Relaxed point defects in AsS2 (P21)

Each is one defect in a periodic cell, named by the atoms that it adds and removes. Nearby atoms may have rearranged, and its site needn't be the most stable one. Unless it was free, the lattice is the bulk crystal's, which may come from another functional.

Mo in place of one As atom (As23MoS48, charge +1, atomic moments summing to 1.7 μB), loosely relaxed in r2SCAN+rVV10:
72
Lattice="0 -10.0069 0 -9.3776 0 7.586 -12.0844 0 -7.638" pbc="T T T"
S -11.848 -6.969 -6.54
As -11.636 -4.673 -6.5
S -10.754 -9.553 -5.63
S -9.76 -1.355 -5.636
S -14.577 -5.234 -5.163
S -13.141 -2.084 -5.02
As -12.916 -9.929 -4.591
S -10.759 -4.717 -4.425
Mo -10.467 -7.047 -4.305
As -16.13 -2.089 -3.554
As -9.031 -1.909 -3.517
S -15.611 -9.925 -3.298
S -8.374 -9.821 -3.157
As -13.651 -4.975 -3.062
As -6.744 -5.037 -2.957
S -12.88 -7.118 -2.89
S -6.155 -7.179 -2.656
S -4.639 -0.255 -2.568
S -11.952 -0.2 -2.476
S -18.129 -2.1 -2.384
S -3.818 -2.112 -2.366
S -11.043 -2.013 -2.351
S -9.554 -6.895 -2.099
S -16.515 -6.881 -1.973
S -15.596 -5.064 -1.784
S -8.754 -5.027 -1.809
As -14.724 -9.881 -1.156
As -7.495 -9.916 -1.046
S -14.475 -2.101 -0.824
S -7.271 -2.15 -0.827
As -12.072 -7.106 -0.58
As -5.192 -7.168 -0.545
As -19.37 -7.025 -0.519
S -11.904 -4.893 -0.26
S -4.909 -4.945 -0.251
S -19.166 -4.795 -0.308
S -16.611 -9.873 0.167
S -2.322 -9.873 0.181
S -9.41 -9.945 0.251
As -9.169 -2.166 0.536
As -16.384 -2.085 0.496
As -2.039 -2.079 0.499
S -14.035 -7.144 0.652
S -7.082 -7.114 0.809
As -13.821 -4.916 1.054
As -6.753 -4.902 1.149
S -5.671 -9.998 1.706
S -12.82 -0.007 1.659
S -11.987 -1.856 1.883
S -4.814 -1.833 1.901
S -17.804 -7.084 2.184
S -10.455 -7.145 2.332
S -3.306 -7.096 2.301
S -16.799 -5.31 2.427
S -9.646 -5.286 2.554
S -8.21 -2.159 2.635
S -15.431 -2.125 2.603
As -14.831 -9.994 2.867
As -7.693 -10.001 2.897
S -13.028 -4.952 3.209
S -5.863 -4.929 3.28
As -12.484 -7.106 3.479
As -5.294 -7.082 3.508
As -11.185 -2.094 4.055
S -10.657 -9.928 4.274
As -8.873 -4.96 4.716
S -8.298 -7.112 5.071
S -6.88 -0.249 5.056
S -11.724 -6.859 5.671
S -10.886 -5.009 5.902
As -9.818 -9.846 6.406
S -9.465 -2.036 6.809

Mo in place of one As atom (As23MoS48, charge -1, atomic moments summing to 1.7 μB), loosely relaxed in r2SCAN+rVV10:
72
Lattice="0 -10.0069 0 -9.3776 0 7.586 -12.0844 0 -7.638" pbc="T T T"
S -11.881 -6.671 -6.561
As -11.45 -4.369 -6.503
S -9.503 -1.851 -5.815
S -10.847 -9.167 -5.484
S -14.599 -5.161 -5.127
S -13.061 -1.969 -5.026
As -12.828 -9.781 -4.523
S -10.852 -4.688 -4.379
Mo -10.615 -7.071 -4.349
As -8.936 -2.125 -3.652
As -16.109 -2.07 -3.482
S -8.36 -9.958 -3.288
S -15.652 -9.919 -3.22
As -6.731 -5.078 -2.965
As -13.672 -4.902 -3.023
S -12.946 -7.078 -2.87
S -6.102 -7.212 -2.653
S -4.677 -0.301 -2.591
S -11.018 -2.049 -2.512
S -11.817 -0.193 -2.454
S -18.178 -2.1 -2.387
S -3.809 -2.133 -2.361
S -9.653 -6.91 -2.112
S -16.5 -6.87 -1.959
S -8.711 -5.11 -1.785
S -15.633 -5.025 -1.752
As -7.506 -9.975 -1.192
As -14.718 -0.052 -1.077
S -14.465 -2.222 -0.904
S -7.236 -2.191 -0.823
As -12.093 -7.126 -0.614
As -5.166 -7.191 -0.541
As -19.404 -6.997 -0.395
S -11.928 -4.915 -0.263
S -19.019 -4.777 -0.284
S -4.883 -4.97 -0.231
S -9.419 -9.976 0.148
S -16.639 -9.964 0.241
S -2.362 -9.818 0.164
As -9.155 -2.18 0.476
As -1.983 -2.006 0.555
S -14.069 -7.172 0.652
As -16.694 -2.174 0.667
S -7.064 -7.138 0.803
As -13.858 -4.949 1.037
As -6.738 -4.926 1.148
S -12.88 -0.047 1.654
S -5.661 0.001 1.686
S -12.003 -1.873 1.88
S -4.789 -1.829 1.939
S -17.826 -7.106 2.198
S -3.29 -7.041 2.334
S -10.414 -7.118 2.351
S -16.813 -5.333 2.453
S -9.627 -5.25 2.567
S -15.409 -2.24 2.606
S -8.233 -2.148 2.604
As -14.922 -0.069 2.844
As -7.676 -10 2.856
S -13.027 -4.965 3.197
S -5.878 -4.936 3.287
As -12.46 -7.102 3.476
As -5.277 -7.083 3.541
As -11.188 -2.069 4.048
S -10.694 -9.894 4.247
As -8.851 -4.94 4.739
S -6.903 -0.244 5.027
S -8.282 -7.063 5.12
S -11.711 -6.821 5.674
S -10.889 -4.962 5.897
As -9.874 -9.75 6.394
S -9.451 -1.916 6.801

Mo in place of one As atom (As23MoS48, charge -3, atomic moments summing to 1.7 μB), loosely relaxed in r2SCAN+rVV10:
72
Lattice="0 -10.0069 0 -9.3776 0 7.586 -12.0844 0 -7.638" pbc="T T T"
S -12.014 -6.753 -6.642
As -11.676 -4.487 -6.537
S -9.392 -1.895 -5.736
S -10.848 -9.211 -5.443
S -8.579 -7.021 -5.206
S -14.685 -5.151 -5.102
S -13.058 -2.029 -5.019
As -12.782 -9.841 -4.489
S -11.047 -4.726 -4.412
Mo -10.842 -7.101 -4.292
As -8.775 -2.098 -3.583
As -16.123 -2.111 -3.49
S -8.297 -9.891 -3.295
S -15.661 -9.971 -3.211
As -13.754 -4.899 -2.982
S -13.107 -7.107 -2.937
As -6.72 -4.899 -2.769
S -6.107 -7.101 -2.623
S -4.589 -0.23 -2.621
S -10.874 -2.129 -2.478
S -18.197 -2.144 -2.399
S -11.791 -0.326 -2.427
S -9.971 -7.17 -2.191
S -16.552 -6.914 -1.899
S -15.702 -5.067 -1.69
S -8.349 -4.788 -1.26
As -7.447 -9.763 -1.195
As -14.664 -0.116 -1.091
As -11.906 -7.21 -0.879
S -14.399 -2.274 -0.921
S -7.15 -1.992 -0.906
As -5.128 -7.148 -0.561
S -11.952 -5.03 -0.362
As -19.433 -6.998 -0.347
S -4.864 -4.925 -0.202
S -19.135 -4.768 -0.231
S -9.343 -9.865 0.125
S -2.303 -9.827 0.183
S -16.57 -10.005 0.255
As -9.071 -2.107 0.314
As -1.944 -2.033 0.549
As -16.655 -2.21 0.726
S -7.005 -7.167 0.819
S -14.225 -7.27 0.871
As -13.901 -5.137 1.007
As -6.858 -4.912 0.962
S -12.802 -9.997 1.622
S -5.598 -9.991 1.715
S -11.942 -1.83 1.859
S -4.777 -1.845 1.927
S -10.423 -7.135 2.331
S -3.367 -7.034 2.379
S -9.587 -5.291 2.516
S -8.201 -2.128 2.514
S -15.315 -2.208 2.619
S -17.071 -5.197 2.718
As -7.649 -9.995 2.836
As -14.853 -0.023 2.809
S -12.978 -4.933 3.157
S -5.924 -4.925 3.336
As -12.498 -7.065 3.451
As -5.383 -7.033 3.583
As -11.128 -2.053 4.016
S -10.618 -9.884 4.259
As -8.765 -4.976 4.682
S -6.889 -0.275 5.02
S -8.267 -7.102 5.128
S -13.119 -2.074 5.206
S -11.687 -6.778 5.647
S -10.825 -4.937 5.847
As -9.813 -9.756 6.412
S -9.392 -1.927 6.829

Mo in place of one As atom (As23MoS48, charge -2, atomic moments summing to 0.8 μB), loosely relaxed in r2SCAN+rVV10:
72
Lattice="0 -10.0069 0 -9.3776 0 7.586 -12.0844 0 -7.638" pbc="T T T"
S -11.984 -7.081 -6.847
As -11.645 -4.893 -6.439
S -10.674 -9.98 -5.96
S -9.839 -1.822 -5.712
S -14.542 -5.235 -5.061
S -13.239 -2.116 -5.097
As -12.702 -9.967 -4.803
S -8.31 -7.011 -4.796
S -7.509 -5.151 -4.665
S -10.905 -4.897 -4.24
As -10.467 -7.076 -3.899
As -16.18 -2.093 -3.626
As -9.025 -2.05 -3.51
S -15.657 -9.922 -3.37
S -8.549 -9.865 -3.342
As -13.744 -5.004 -2.891
S -11.932 -0.228 -2.628
S -4.712 -0.242 -2.629
S -13.213 -7.136 -2.537
S -5.891 -7.054 -2.497
As -6.435 -4.847 -2.522
S -18.21 -2.094 -2.485
S -11.081 -2.066 -2.407
S -16.561 -6.862 -1.831
S -15.769 -4.994 -1.674
S -10.092 -7.038 -1.591
As -14.839 -9.848 -1.23
As -7.687 -9.686 -1.207
S -8.209 -4.803 -1.174
S -7.291 -1.922 -0.983
S -14.553 -2.07 -0.888
As -19.33 -7.136 -0.466
As -4.836 -7.036 -0.438
Mo -12.022 -6.682 -0.42
S -4.603 -4.863 -0.227
S -19.056 -4.93 -0.074
S -12.141 -4.497 -0.146
S -16.733 -9.893 0.121
S -9.526 -9.934 0.125
S -2.322 -9.921 0.091
As -9.131 -2.166 0.344
As -16.475 -2.11 0.421
As -2.054 -2.137 0.402
S -14.209 -7.071 0.706
S -6.761 -7.153 0.904
As -14.09 -4.906 1.185
As -6.876 -4.907 1.208
S -11.019 -7.354 1.507
S -13.019 -9.991 1.609
S -5.644 -9.963 1.627
S -12.1 -1.792 1.799
S -4.865 -1.837 1.829
S -3.216 -7.108 2.445
S -9.061 -5.209 2.405
S -8.252 -2.092 2.504
S -15.551 -2.134 2.558
As -7.697 -9.946 2.748
As -14.987 -9.989 2.842
As -12.612 -7.14 3.241
S -12.988 -4.929 3.157
S -5.697 -4.891 3.371
As -5.286 -7.04 3.574
As -11.238 -2.05 3.931
S -10.697 -9.894 4.189
As -8.465 -4.926 4.531
S -6.93 -0.228 4.938
S -8.028 -7.116 5.024
S -13.233 -2.088 5.132
S -11.363 -6.918 5.202
S -10.66 -5.039 5.488
As -9.817 -9.873 6.32
S -9.515 -2.087 6.654

Mo in place of one As atom (As23MoS48, atomic moments summing to 2.5 μB), loosely relaxed in r2SCAN+rVV10:
72
Lattice="0 -10.0069 0 -9.3776 0 7.586 -12.0844 0 -7.638" pbc="T T T"
S -11.833 -6.979 -6.56
As -11.648 -4.678 -6.496
S -10.731 -9.628 -5.677
S -9.772 -1.452 -5.656
S -14.569 -5.211 -5.147
S -13.163 -2.086 -5.019
As -12.853 -9.927 -4.627
S -10.845 -4.734 -4.416
Mo -10.574 -7.083 -4.287
As -16.142 -2.087 -3.558
As -9.022 -1.954 -3.532
S -15.615 -9.925 -3.308
S -8.416 -9.835 -3.201
As -6.748 -5.023 -2.975
As -13.64 -4.947 -3.042
S -12.877 -7.093 -2.868
S -6.117 -7.161 -2.655
S -4.657 -0.244 -2.58
S -11.925 -0.21 -2.501
S -18.144 -2.091 -2.388
S -3.829 -2.099 -2.372
S -11.037 -2.034 -2.362
S -16.519 -6.865 -1.957
S -9.574 -6.928 -2.031
S -8.743 -5.06 -1.803
S -15.603 -5.048 -1.77
As -14.72 -9.878 -1.171
As -7.541 -9.887 -1.091
S -14.462 -2.097 -0.836
S -7.281 -2.121 -0.844
As -12.003 -7.109 -0.597
As -5.178 -7.148 -0.551
As -19.313 -7.029 -0.457
S -11.897 -4.899 -0.255
S -19.139 -4.799 -0.27
S -4.881 -4.935 -0.216
S -16.6 -9.884 0.165
S -9.438 -9.943 0.232
S -2.322 -9.879 0.183
As -9.167 -2.162 0.517
As -16.375 -2.098 0.485
As -2.027 -2.09 0.491
S -14.035 -7.15 0.659
S -7.073 -7.112 0.807
As -13.833 -4.947 1.052
As -6.74 -4.905 1.148
S -12.82 -9.999 1.652
S -5.676 -9.991 1.697
S -11.991 -1.844 1.878
S -4.83 -1.831 1.897
S -17.801 -7.116 2.204
S -10.447 -7.126 2.342
S -3.297 -7.073 2.339
S -16.84 -5.318 2.453
S -9.631 -5.271 2.568
S -15.424 -2.118 2.589
S -8.218 -2.146 2.628
As -14.842 -9.98 2.849
As -7.7 -9.989 2.885
S -13.023 -4.941 3.21
S -5.863 -4.923 3.293
As -12.489 -7.092 3.474
As -5.3 -7.077 3.53
As -11.198 -2.079 4.051
S -10.666 -9.916 4.28
As -8.852 -4.982 4.737
S -6.882 -0.235 5.045
S -8.275 -7.114 5.097
S -11.724 -6.842 5.668
S -10.882 -4.999 5.905
As -9.819 -9.825 6.409
S -9.456 -2.02 6.81

Mo in place of one As atom (As23MoS48, charge +2, atomic moments summing to 0.9 μB), loosely relaxed in r2SCAN+rVV10:
72
Lattice="0 -10.0069 0 -9.3776 0 7.586 -12.0844 0 -7.638" pbc="T T T"
S -12.31 -5.643 -7.079
Mo -11.171 -3.744 -6.419
S -10.656 -9.979 -6.012
S -9.652 -1.749 -5.775
S -13.08 -2.313 -5.127
S -14.767 -5.197 -4.978
As -12.613 -0.07 -4.787
As -10.301 -6.764 -4.252
S -10.684 -4.556 -4.287
As -16.076 -2.14 -3.555
S -15.529 -9.981 -3.374
As -8.871 -2.04 -3.415
S -8.436 -9.853 -3.32
As -13.86 -4.982 -2.877
As -6.547 -4.997 -2.837
S -13.222 -7.115 -2.678
S -6.066 -7.163 -2.613
S -4.604 -0.255 -2.561
S -11.79 -0.236 -2.641
S -18.102 -2.139 -2.443
S -10.954 -2.065 -2.365
S -3.831 -2.138 -2.371
S -9.52 -6.791 -2.052
S -16.696 -6.872 -1.84
S -8.619 -4.998 -1.708
S -15.833 -5.033 -1.634
As -14.67 -9.897 -1.232
As -7.574 -9.836 -1.191
S -7.346 -2.096 -0.978
S -14.333 -2.105 -0.86
As -12.255 -7.162 -0.579
As -5.152 -7.2 -0.475
As -19.767 -6.561 -0.37
S -11.964 -4.954 -0.225
S -18.851 -4.487 -0.165
S -4.894 -4.981 -0.136
S -16.535 -9.924 0.124
S -2.272 -9.984 0.175
S -9.451 -9.907 0.162
As -16.238 -2.135 0.448
As -9.223 -2.13 0.44
As -2.292 -2.189 0.505
S -7.088 -7.191 0.818
S -14.153 -7.141 0.79
As -13.858 -4.92 1.096
As -6.801 -4.975 1.175
S -5.608 -0.04 1.627
S -12.743 -10.002 1.699
S -11.952 -1.861 1.889
S -4.779 -1.901 1.87
S -17.649 -6.916 2.242
S -10.467 -7.194 2.395
S -3.42 -7.082 2.437
S -9.712 -5.31 2.48
S -8.192 -2.19 2.515
S -16.697 -5.141 2.571
S -15.35 -2.127 2.585
As -7.631 -0.041 2.826
As -14.786 -9.992 2.863
S -13.019 -4.958 3.248
S -6.014 -4.981 3.343
As -12.542 -7.135 3.463
As -5.409 -7.129 3.62
As -11.198 -2.185 4.053
S -10.52 -0.064 4.38
As -8.944 -4.917 4.604
S -6.828 -0.283 4.987
S -8.328 -7.005 5.148
S -11.779 -6.899 5.679
S -11.036 -5.016 5.78
As -9.688 -0.089 6.508
S -9.55 -2.413 6.858

C in place of one S atom (As24CS47, charge -2), loosely relaxed in r2SCAN+rVV10:
72
Lattice="0 -10.0069 0 -9.3776 0 7.586 -12.0844 0 -7.638" pbc="T T T"
S -11.68 -7.032 -6.579
As -10.771 -3.632 -6.246
S -10.446 -0.412 -6.116
C -9.601 -1.945 -5.683
S -14.525 -5.222 -5.068
S -13.302 -2.122 -5.087
As -12.423 -0.04 -4.946
As -10.416 -6.966 -4.441
S -10.602 -4.746 -4.208
As -9.008 -2.144 -3.72
As -16.174 -2.063 -3.496
S -8.531 -9.951 -3.434
S -15.698 -9.907 -3.295
As -13.695 -4.96 -2.93
As -6.662 -4.981 -2.774
S -11.806 -0.229 -2.764
S -13.121 -7.119 -2.686
S -6.016 -7.124 -2.563
S -4.782 -0.251 -2.643
S -11.038 -2.105 -2.547
S -18.275 -2.075 -2.436
S -3.964 -2.108 -2.44
S -16.476 -6.869 -1.943
S -9.488 -6.893 -1.818
S -15.688 -5.001 -1.713
S -8.601 -5.079 -1.534
As -7.71 -9.854 -1.297
S -14.581 -2.213 -1.051
As -14.893 -0.081 -1.116
S -7.331 -2.06 -0.884
As -12.11 -7.129 -0.605
As -5.09 -7.147 -0.447
As -19.258 -6.891 -0.274
S -11.94 -4.918 -0.211
S -4.81 -4.928 -0.131
S -18.68 -4.667 -0.122
S -9.592 -9.936 0.056
S -2.43 -9.906 0.099
S -16.865 -9.882 0.242
As -9.247 -2.139 0.392
As -2.185 -2.113 0.452
S -14.091 -7.142 0.768
As -17.121 -2.048 0.777
S -6.999 -7.107 0.883
As -13.857 -4.932 1.096
As -6.697 -4.885 1.212
S -5.753 -9.993 1.63
S -12.998 -0.031 1.618
S -12.145 -1.874 1.819
S -4.902 -1.824 1.894
S -17.575 -7.077 2.317
S -10.379 -7.094 2.435
S -3.269 -7.074 2.366
S -15.59 -2.155 2.539
S -8.354 -2.106 2.533
S -16.748 -5.251 2.619
S -9.587 -5.234 2.663
As -7.764 -9.967 2.793
As -15.033 -0.003 2.799
S -12.99 -4.928 3.262
S -5.829 -4.925 3.342
As -12.451 -7.074 3.519
As -5.269 -7.088 3.569
As -11.325 -2.099 3.985
S -10.789 -9.933 4.211
As -8.825 -4.956 4.845
S -6.995 -0.222 4.961
S -8.213 -7.047 5.217
S -11.689 -6.847 5.722
S -10.874 -4.995 5.975
As -9.92 -9.881 6.337
S -9.655 -2.106 6.664

C in place of one S atom (As24CS47), loosely relaxed in r2SCAN+rVV10:
72
Lattice="0 -10.0069 0 -9.3776 0 7.586 -12.0844 0 -7.638" pbc="T T T"
S -11.915 -7.067 -6.817
As -11.616 -4.845 -6.48
S -10.629 -9.952 -6.027
S -9.882 -1.775 -5.548
S -13.269 -2.114 -5.189
S -14.528 -5.224 -5.129
As -12.627 -9.985 -4.848
S -10.764 -4.835 -4.353
As -10.186 -6.985 -4.035
As -16.154 -2.024 -3.605
S -15.61 -9.875 -3.334
S -8.402 -9.766 -3.313
As -9.701 -1.609 -3.272
As -13.738 -4.903 -2.988
As -6.509 -4.91 -2.922
S -11.696 -0.561 -2.851
S -5.972 -7.073 -2.653
S -13.129 -7.035 -2.633
S -4.678 -0.176 -2.619
S -18.177 -2.04 -2.452
S -16.554 -6.783 -1.941
S -9.369 -6.707 -1.882
S -15.724 -4.927 -1.754
S -8.5 -4.87 -1.723
As -14.811 -9.841 -1.18
As -7.541 -9.819 -1.205
S -11.562 -4.002 -0.899
S -7.154 -2.03 -0.888
S -14.499 -2.057 -0.849
As -19.374 -7.088 -0.551
As -12.328 -7.123 -0.5
As -5.059 -7.102 -0.534
S -19.106 -4.872 -0.247
S -4.76 -4.886 -0.209
C -12.297 -5.174 -0.088
S -9.493 -9.976 0.041
S -2.342 -9.874 0.096
S -16.681 -9.882 0.156
As -9.049 -2.146 0.426
As -2.115 -2.104 0.352
As -16.384 -2.111 0.494
S -14.237 -7.087 0.818
S -6.98 -7.044 0.79
As -13.836 -4.869 1.14
As -6.645 -4.831 1.128
S -12.889 -9.924 1.621
S -5.671 -9.919 1.654
S -12.024 -1.756 1.805
S -4.847 -1.767 1.852
S -17.581 -7.002 2.337
S -10.393 -7.022 2.282
S -3.264 -7.083 2.355
S -16.752 -5.153 2.536
S -9.554 -5.177 2.522
S -15.457 -2.071 2.592
S -8.219 -2.078 2.567
As -14.894 -9.926 2.821
As -7.7 -9.923 2.821
S -12.93 -4.867 3.237
S -5.798 -4.865 3.271
As -12.389 -7.03 3.487
As -5.277 -7.03 3.525
As -11.229 -2.008 3.963
S -10.679 -9.855 4.216
As -8.753 -4.922 4.69
S -8.219 -7.077 4.96
S -6.912 -0.184 4.984
S -13.233 -2.034 5.142
S -11.603 -6.783 5.659
S -10.781 -4.926 5.862
As -9.83 -9.837 6.351
S -9.528 -2.051 6.676

C in place of one S atom (As24CS47, charge +2), loosely relaxed in r2SCAN+rVV10:
72
Lattice="0 -10.0069 0 -9.3776 0 7.586 -12.0844 0 -7.638" pbc="T T T"
S -11.989 -7.091 -6.817
As -11.745 -4.87 -6.541
S -10.139 -9.898 -6.095
S -14.573 -5.235 -5.089
S -13.193 -2.11 -5.081
C -9.499 -0.514 -4.751
As -13.274 -9.981 -4.548
S -10.847 -4.848 -4.41
As -10.286 -7.012 -4.158
As -9.272 -2.154 -3.68
As -16.151 -2.115 -3.68
S -8.572 -9.97 -3.441
S -15.482 -9.923 -3.398
As -13.738 -4.984 -2.94
As -6.585 -5.004 -2.936
S -13.19 -7.13 -2.657
S -6.08 -7.161 -2.626
S -11.936 -0.176 -2.635
S -4.63 -0.237 -2.645
S -11.221 -2.059 -2.413
S -18.066 -2.044 -2.443
S -9.49 -6.772 -1.982
S -16.625 -6.797 -1.923
S -8.615 -4.941 -1.769
S -15.759 -4.96 -1.745
As -14.609 -9.903 -1.105
S -14.444 -2.137 -0.879
S -7.126 -2.174 -0.746
As -7.113 -9.981 -0.514
As -19.427 -7.101 -0.532
As -12.214 -7.116 -0.537
As -5.102 -7.127 -0.539
S -19.225 -4.867 -0.275
S -11.987 -4.901 -0.232
S -4.873 -4.913 -0.207
S -16.535 -9.857 0.084
S -2.408 -9.919 0.082
S -9.225 -9.941 0.282
As -16.357 -2.107 0.442
As -2.097 -2.127 0.398
As -9.108 -2.206 0.537
S -14.153 -7.113 0.764
S -7.049 -7.128 0.797
As -13.881 -4.894 1.11
As -6.757 -4.918 1.135
S -12.807 -9.969 1.589
S -5.785 -9.927 1.694
S -11.97 -1.82 1.788
S -4.896 -1.769 1.782
S -17.663 -7.074 2.257
S -10.479 -7.119 2.321
S -3.338 -7.077 2.356
S -16.76 -5.252 2.495
S -9.642 -5.272 2.522
S -15.439 -2.097 2.538
S -8.199 -2.186 2.661
As -14.82 -9.966 2.798
As -7.922 -9.995 3.006
S -13.019 -4.921 3.242
S -5.891 -4.896 3.273
As -12.495 -7.082 3.485
As -5.333 -7.04 3.548
As -11.19 -2.118 3.978
S -10.629 -9.938 4.241
As -8.84 -5.008 4.681
S -8.283 -7.15 4.978
S -6.847 -0.198 5.049
S -13.198 -2.105 5.117
S -11.708 -6.842 5.669
S -10.863 -4.996 5.866
As -9.855 -9.87 6.413
S -9.531 -2.083 6.75

C in place of one S atom (As24CS47, charge -1, atomic moments summing to 0.5 μB), loosely relaxed in r2SCAN+rVV10:
72
Lattice="0 -10.0069 0 -9.3776 0 7.586 -12.0844 0 -7.638" pbc="T T T"
S -11.956 -7.126 -6.81
As -11.691 -4.905 -6.484
S -10.36 -0.127 -6.056
C -9.284 -1.315 -5.511
S -13.121 -2.139 -5.078
S -14.563 -5.226 -5.048
As -12.435 -0.009 -4.888
S -10.801 -4.877 -4.365
As -10.219 -7.029 -4.098
As -8.918 -1.946 -3.684
As -16.045 -2.055 -3.456
S -15.589 -9.891 -3.317
S -8.343 -9.808 -3.203
As -13.764 -4.952 -2.879
As -6.597 -4.92 -2.879
S -11.764 -0.162 -2.732
S -13.228 -7.119 -2.637
S -6.053 -7.08 -2.616
S -10.935 -2.017 -2.552
S -4.692 -0.228 -2.617
S -18.14 -2.088 -2.391
S -3.897 -2.095 -2.44
S -16.596 -6.83 -1.917
S -9.459 -6.778 -1.914
S -15.795 -4.96 -1.694
S -8.631 -4.922 -1.721
As -7.524 -9.864 -1.094
As -14.737 -0.064 -1.145
S -14.506 -2.208 -1.039
S -7.263 -2.092 -0.829
As -19.405 -7.138 -0.548
As -12.31 -7.133 -0.523
As -5.12 -7.115 -0.5
S -19.169 -4.913 -0.238
S -12.029 -4.908 -0.223
S -4.814 -4.905 -0.169
S -2.369 -9.945 0.131
S -9.476 -9.925 0.167
S -16.692 -9.728 0.157
As -9.191 -2.135 0.461
As -2.082 -2.144 0.501
S -14.213 -7.08 0.803
S -7.03 -7.068 0.821
As -17.167 -1.826 0.852
As -13.909 -4.847 1.129
As -6.689 -4.855 1.186
S -12.92 -9.984 1.644
S -5.68 -0.005 1.672
S -12.082 -1.827 1.822
S -4.8 -1.83 1.933
S -10.462 -7.091 2.341
S -17.593 -7.04 2.324
S -3.286 -7.09 2.372
S -16.771 -5.185 2.543
S -15.529 -2.08 2.526
S -9.628 -5.241 2.556
S -8.276 -2.136 2.586
As -14.953 -9.95 2.835
As -7.683 -9.998 2.847
S -13.008 -4.901 3.267
S -5.84 -4.921 3.311
As -12.476 -7.059 3.505
As -5.291 -7.089 3.55
As -11.258 -2.082 3.984
S -10.696 -9.931 4.247
As -8.806 -4.983 4.712
S -8.267 -7.137 4.977
S -6.898 -0.254 5.01
S -11.671 -6.832 5.684
S -10.831 -4.984 5.897
As -9.854 -9.911 6.382
S -9.543 -2.113 6.731

C in place of one S atom (As24CS47, charge +1, atomic moments summing to 0.7 μB), loosely relaxed in r2SCAN+rVV10:
72
Lattice="0 -10.0069 0 -9.3776 0 7.586 -12.0844 0 -7.638" pbc="T T T"
S -11.909 -7.052 -6.807
As -11.606 -4.831 -6.485
S -10.635 -9.932 -6.037
S -9.882 -1.751 -5.555
S -13.254 -2.103 -5.181
S -14.546 -5.212 -5.14
As -12.634 -9.964 -4.861
S -10.74 -4.81 -4.352
As -10.153 -6.956 -4.049
As -16.161 -2.033 -3.613
S -15.605 -9.884 -3.339
S -8.387 -9.738 -3.312
As -9.699 -1.569 -3.281
As -13.772 -4.897 -3.008
As -6.485 -4.897 -2.904
S -11.686 -0.508 -2.858
S -5.996 -7.069 -2.651
S -13.128 -7.026 -2.652
S -4.668 -0.197 -2.636
S -18.18 -2.039 -2.456
S -3.852 -2.053 -2.435
S -16.548 -6.796 -1.93
S -9.35 -6.679 -1.891
S -15.735 -4.934 -1.745
S -8.504 -4.833 -1.732
As -14.791 -9.877 -1.203
As -7.527 -9.811 -1.201
S -11.608 -3.953 -0.86
S -14.535 -2.099 -0.864
S -7.15 -2.023 -0.885
As -19.376 -7.082 -0.55
As -12.344 -7.072 -0.519
As -5.08 -7.108 -0.525
S -19.107 -4.861 -0.256
S -4.765 -4.891 -0.207
C -12.327 -5.131 -0.084
S -9.483 -9.955 0.037
S -16.662 -9.875 0.139
S -2.345 -9.876 0.093
As -9.042 -2.126 0.426
As -2.111 -2.102 0.365
As -16.433 -2.105 0.471
S -14.235 -7.142 0.809
S -6.993 -7.036 0.798
As -6.644 -4.824 1.137
As -13.893 -4.951 1.22
S -12.866 -9.995 1.596
S -5.667 -9.916 1.658
S -11.997 -1.813 1.808
S -4.85 -1.766 1.849
S -17.534 -6.976 2.32
S -10.396 -7.026 2.282
S -3.264 -7.081 2.355
S -9.568 -5.175 2.53
S -16.739 -5.118 2.531
S -15.488 -2.1 2.569
S -8.217 -2.08 2.563
As -14.88 -9.974 2.803
As -7.697 -9.922 2.821
S -12.944 -4.919 3.263
S -5.801 -4.864 3.28
As -12.359 -7.094 3.519
As -5.274 -7.028 3.528
As -11.216 -2.024 3.994
S -10.673 -9.868 4.214
As -8.752 -4.927 4.697
S -8.214 -7.081 4.96
S -6.911 -0.181 4.984
S -11.591 -6.808 5.682
S -10.788 -4.941 5.866
As -9.829 -9.835 6.356
S -9.535 -2.054 6.669

C in place of one S atom (As24CS47, charge +4), loosely relaxed in r2SCAN+rVV10:
72
Lattice="0 -10.0069 0 -9.3776 0 7.586 -12.0844 0 -7.638" pbc="T T T"
As -12.102 -4.946 -7.004
S -12.008 -7.155 -6.727
S -10.235 -2.263 -5.932
S -10.663 -0.08 -5.922
C -11.593 -2.959 -5.446
S -14.559 -5.246 -5.038
S -12.966 -2.283 -4.869
As -12.542 -9.975 -4.712
As -9.726 -7.915 -3.737
As -16.264 -2.158 -3.654
S -15.617 -0.011 -3.444
S -8.293 -9.78 -3.237
As -8.795 -2.049 -2.977
As -13.701 -4.996 -2.893
As -6.516 -5.048 -2.835
S -13.031 -7.111 -2.648
S -4.607 -0.174 -2.601
S -5.907 -7.158 -2.524
S -18.243 -2.127 -2.467
S -11.748 -0.135 -2.496
S -10.98 -1.991 -2.173
S -16.533 -6.871 -1.843
S -15.683 -5.023 -1.675
S -9.266 -6.996 -1.62
S -8.557 -5.097 -1.629
As -14.811 -9.88 -1.29
S -7.484 -1.963 -1.032
As -7.625 -9.612 -0.874
S -14.392 -2.097 -0.926
As -12.209 -7.123 -0.49
As -19.434 -7.139 -0.448
As -4.978 -7.085 -0.364
S -19.334 -4.887 -0.189
S -11.97 -4.895 -0.174
As -2.507 -2.035 -0.232
S -4.769 -4.861 -0.093
S -2.471 -9.838 0.012
S -16.65 -9.987 0.105
S -9.558 -9.749 0.291
As -16.234 -2.192 0.419
As -9.531 -1.994 0.602
S -14.134 -7.116 0.827
S -6.913 -7.074 0.923
As -13.854 -4.891 1.143
As -6.658 -4.84 1.24
S -12.771 -9.936 1.589
S -5.823 -0.023 1.597
S -4.987 -1.885 1.79
S -11.998 -1.815 1.778
S -17.417 -7.247 2.401
S -3.282 -7.114 2.414
S -10.385 -7.025 2.39
S -9.529 -5.19 2.559
S -15.365 -2.1 2.573
S -8.363 -2.08 2.566
S -16.901 -5.298 2.68
As -14.766 -9.958 2.773
As -7.77 -9.923 2.913
S -12.993 -4.855 3.296
S -5.829 -4.943 3.398
As -12.388 -6.996 3.541
As -5.259 -7.123 3.623
As -11.053 -2.028 3.943
S -10.704 -9.835 4.187
As -8.544 -5.003 4.645
S -8.225 -7.176 5.038
S -6.898 -0.233 5.027
S -13.196 -2.055 5.148
S -11.6 -6.778 5.76
S -10.688 -4.96 5.889
As -9.894 -9.763 6.332
S -9.75 -2.046 6.538
